Relaxed structures from a DFT study of perovskite SrTiO3 with 3 Ba for Sr in 4 formula units; lowest arrangement found, (001) film at -2% biaxial strain

They can include metastable forms, forms that only their symmetry keeps from distorting, and reference structures, such as a clean host or a free molecule. Many lattices were held, and may come from another functional. Learned potentials proposed many of the starting structures, and made any amorphous part.

A crystal, started in the perovskite structure (Ba3SrTi4O12), relaxed in PBEsol while clamped as a (001) film:
{"group": "P4mm", "cell": {"a": 5.496, "c": 8.165}, "sites": [["Ba", "1a", 0, 0, 0.0045], ["Ba", "1a", 0, 0, 0.5056], ["Ba", "1b", 0.5, 0.5, 0.5057], ["O", "2c", 0, 0.5, 0.4859], ["O", "2c", 0, 0.5, 0.9902], ["O", "4d", 0.2509, 0.2509, 0.7464], ["O", "4d", 0.2523, 0.2523, 0.2387], ["Sr", "1b", 0.5, 0.5, 0.012], ["Ti", "2c", 0, 0.5, 0.2602], ["Ti", "2c", 0, 0.5, 0.7667]]}

A crystal, started in the perovskite structure (Ba3SrTi4O12), relaxed in r2SCAN+rVV10 while clamped as a (001) film:
{"group": "P4mm", "cell": {"a": 5.513, "c": 8.189}, "sites": [["Ba", "1a", 0, 0, 0.0043], ["Ba", "1a", 0, 0, 0.505], ["Ba", "1b", 0.5, 0.5, 0.505], ["O", "2c", 0, 0.5, 0.4851], ["O", "2c", 0, 0.5, 0.9899], ["O", "4d", 0.2511, 0.2511, 0.7474], ["O", "4d", 0.2524, 0.2524, 0.2389], ["Sr", "1b", 0.5, 0.5, 0.0106], ["Ti", "2c", 0, 0.5, 0.26], ["Ti", "2c", 0, 0.5, 0.7671]]}

A crystal, started in the perovskite structure (Ba3SrTi4O12), relaxed in LDA while clamped as a (001) film:
{"group": "P4mm", "cell": {"a": 5.439, "c": 8.051}, "sites": [["Ba", "1a", 0, 0, 0.0035], ["Ba", "1a", 0, 0, 0.5044], ["Ba", "1b", 0.5, 0.5, 0.5044], ["O", "2c", 0, 0.5, 0.4886], ["O", "2c", 0, 0.5, 0.9921], ["O", "4d", 0.2511, 0.2511, 0.747], ["O", "4d", 0.2524, 0.2524, 0.2393], ["Sr", "1b", 0.5, 0.5, 0.0096], ["Ti", "2c", 0, 0.5, 0.2585], ["Ti", "2c", 0, 0.5, 0.7645]]}
